Relaxed crystal structures

SrSc6Hf7N14 (R-3), relaxed in r2SCAN:
{"group": "R-3", "cell": {"a": 8.519, "c": 15.853}, "sites": [["Sr", "3a", 0, 0, 0], ["Sc", "18f", 0.2882, 0.8566, -0.0002], ["Hf", "3b", 0, 0, 0.5], ["Hf", "18f", 0.4772, 0.0941, 0.1665], ["N", "18f", 0.2531, 0.0516, 0.0899], ["N", "18f", 0.1909, 0.2371, 0.4184], ["N", "6c", 0, 0, 0.2481]]}

Sc6ThHf7N14 (R-3), relaxed in r2SCAN:
{"group": "R-3", "cell": {"a": 8.539, "c": 15.891}, "sites": [["Th", "3a", 0, 0, 0], ["Sc", "18f", 0.29, 0.8547, 0.0006], ["Hf", "3b", 0, 0, 0.5], ["Hf", "18f", 0.4744, 0.0915, 0.1644], ["N", "18f", 0.2501, 0.0513, 0.0882], ["N", "18f", 0.1906, 0.2368, 0.4185], ["N", "6c", 0, 0, 0.2484]]}

SrSc7Hf8N16 (R-3m), relaxed in r2SCAN:
{"group": "R-3m", "cell": {"a": 6.43, "c": 31.654}, "sites": [["Sr", "3a", 0, 0, 0], ["Sc", "9e", 0.5, 0, 0], ["Sc", "3b", 0, 0, 0.5], ["Sc", "9d", 0.5, 0, 0.5], ["Hf", "6c", 0, 0, 0.2484], ["Hf", "18h", 0.4994, 0.5006, 0.249], ["N", "6c", 0, 0, 0.1244], ["N", "6c", 0, 0, 0.3762], ["N", "18h", 0.4985, 0.5015, 0.1249], ["N", "18h", 0.492, 0.508, 0.3794]]}

NaSc6Hf7N14 (R-3), relaxed in r2SCAN:
{"group": "R-3", "cell": {"a": 8.451, "c": 15.673}, "sites": [["Na", "3a", 0, 0, 0], ["Sc", "18f", 0.2852, 0.8584, -0.0004], ["Hf", "3b", 0, 0, 0.5], ["Hf", "18f", 0.479, 0.0971, 0.1686], ["N", "18f", 0.2473, 0.0501, 0.0883], ["N", "18f", 0.1911, 0.2378, 0.4182], ["N", "6c", 0, 0, 0.2478]]}

SrSc8Hf9N18 (P-31m), relaxed in r2SCAN:
{"group": "P-31m", "cell": {"a": 5.562, "c": 15.813}, "sites": [["Sr", "1a", 0, 0, 0], ["Sc", "2c", "1/3", "2/3", 0], ["N", "6k", 0.3514, 0, 0.0928], ["Hf", "6k", 0.6671, 0, 0.1711], ["N", "2e", 0, 0, 0.2526], ["N", "4h", "1/3", "2/3", 0.2517], ["Sc", "6k", 0.3333, 0, 0.3359], ["N", "6k", 0.6668, 0, 0.4197], ["Hf", "1b", 0, 0, 0.5], ["Hf", "2d", "1/3", "2/3", 0.5]]}

NdSc7Hf8N16 (R-3m), relaxed in r2SCAN:
{"group": "R-3m", "cell": {"a": 6.432, "c": 31.647}, "sites": [["Nd", "3a", 0, 0, 0], ["Sc", "9e", 0.5, 0, 0], ["Sc", "3b", 0, 0, 0.5], ["Sc", "9d", 0.5, 0, 0.5], ["Hf", "6c", 0, 0, 0.2488], ["Hf", "18h", 0.4991, 0.5009, 0.2489], ["N", "6c", 0, 0, 0.1245], ["N", "6c", 0, 0, 0.3764], ["N", "18h", 0.4985, 0.5015, 0.125], ["N", "18h", 0.4924, 0.5076, 0.379]]}

PrSc7Hf8N16 (C2/m), relaxed in r2SCAN:
{"group": "C2/m", "cell": {"a": 5.574, "b": 9.658, "c": 42.274, "beta": 92.52}, "sites": [["Pr", "2a", 0, 0, 0], ["Sc", "4g", 0, 0.3333, 0], ["N", "4i", 0.3637, 0, 0.0348], ["N", "8j", 0.3355, 0.3239, 0.0348], ["Hf", "4i", 0.6873, 0, 0.0641], ["Hf", "8j", 0.6886, 0.3329, 0.0641], ["N", "4i", 0.0318, 0, 0.0945], ["N", "8j", 0.0315, 0.3333, 0.0944], ["Sc", "4i", 0.3755, 0, 0.1258], ["Sc", "8j", 0.375, 0.3331, 0.1258], ["N", "4i", 0.7189, 0, 0.1571], ["N", "8j", 0.7191, 0.3334, 0.1571], ["Hf", "4i", 0.0624, 0, 0.1871], ["Hf", "8j", 0.0624, 0.3333, 0.1871], ["N", "4i", 0.4058, 0, 0.2172], ["N", "8j", 0.4058, 0.3333, 0.2172], ["Sc", "4i", 0.7491, 0, 0.2484], ["Sc", "8j", 0.7497, 0.3332, 0.2484], ["N", "4i", 0.0932, 0, 0.2797], ["N", "8j", 0.0933, 0.3333, 0.2799], ["Hf", "4i", 0.4376, 0, 0.3101], ["Hf", "8j", 0.4362, 0.3329, 0.3101], ["N", "4i", 0.7611, 0, 0.3395], ["N", "8j", 0.7893, 0.324, 0.3395], ["Pr", "4i", 0.1248, 0, 0.3743], ["Sc", "8j", 0.1249, 0.3333, 0.3743], ["N", "4i", 0.4885, 0, 0.409], ["N", "8j", 0.4602, 0.3239, 0.409], ["Hf", "4i", 0.8119, 0, 0.4384], ["Hf", "8j", 0.8132, 0.333, 0.4384], ["N", "4i", 0.1564, 0, 0.4688], ["N", "8j", 0.1563, 0.3334, 0.4687], ["Sc", "2d", 0, 0.5, 0.5], ["Sc", "4h", 0, 0.167, 0.5]]}

Nd2Sc13Hf15N30 (C2/m), relaxed in r2SCAN:
{"group": "C2/m", "cell": {"a": 5.573, "b": 9.655, "c": 26.44, "beta": 94.02}, "sites": [["Hf", "2a", 0, 0, 0], ["Hf", "4g", 0, 0.3334, 0], ["N", "4i", 0.3491, 0, 0.0481], ["N", "8j", 0.3494, 0.3333, 0.0481], ["Sc", "4i", 0.6991, 0, 0.0982], ["Sc", "8j", 0.6996, 0.3332, 0.0982], ["N", "4i", 0.0496, 0, 0.1483], ["N", "8j", 0.0496, 0.3333, 0.1485], ["Hf", "4i", 0.3999, 0, 0.1969], ["Hf", "8j", 0.3985, 0.3329, 0.1969], ["N", "4i", 0.7309, 0, 0.244], ["N", "8j", 0.7565, 0.3248, 0.244], ["Nd", "4i", 0.0997, 0, 0.2991], ["Sc", "8j", 0.0997, 0.3335, 0.2991], ["N", "4i", 0.4685, 0, 0.3542], ["N", "8j", 0.4428, 0.3247, 0.3542], ["Hf", "4i", 0.7993, 0, 0.4014], ["Hf", "8j", 0.8008, 0.3329, 0.4014], ["N", "4i", 0.1498, 0, 0.45], ["N", "8j", 0.1499, 0.3333, 0.4498], ["Sc", "2d", 0, 0.5, 0.5], ["Sc", "4h", 0, 0.1671, 0.5]]}

NdN (Fm-3m), relaxed in r2SCAN:
{"group": "Fm-3m", "cell": {"a": 5.157}, "sites": [["Nd", "4a", 0, 0, 0], ["N", "4b", 0.5, 0.5, 0.5]]}
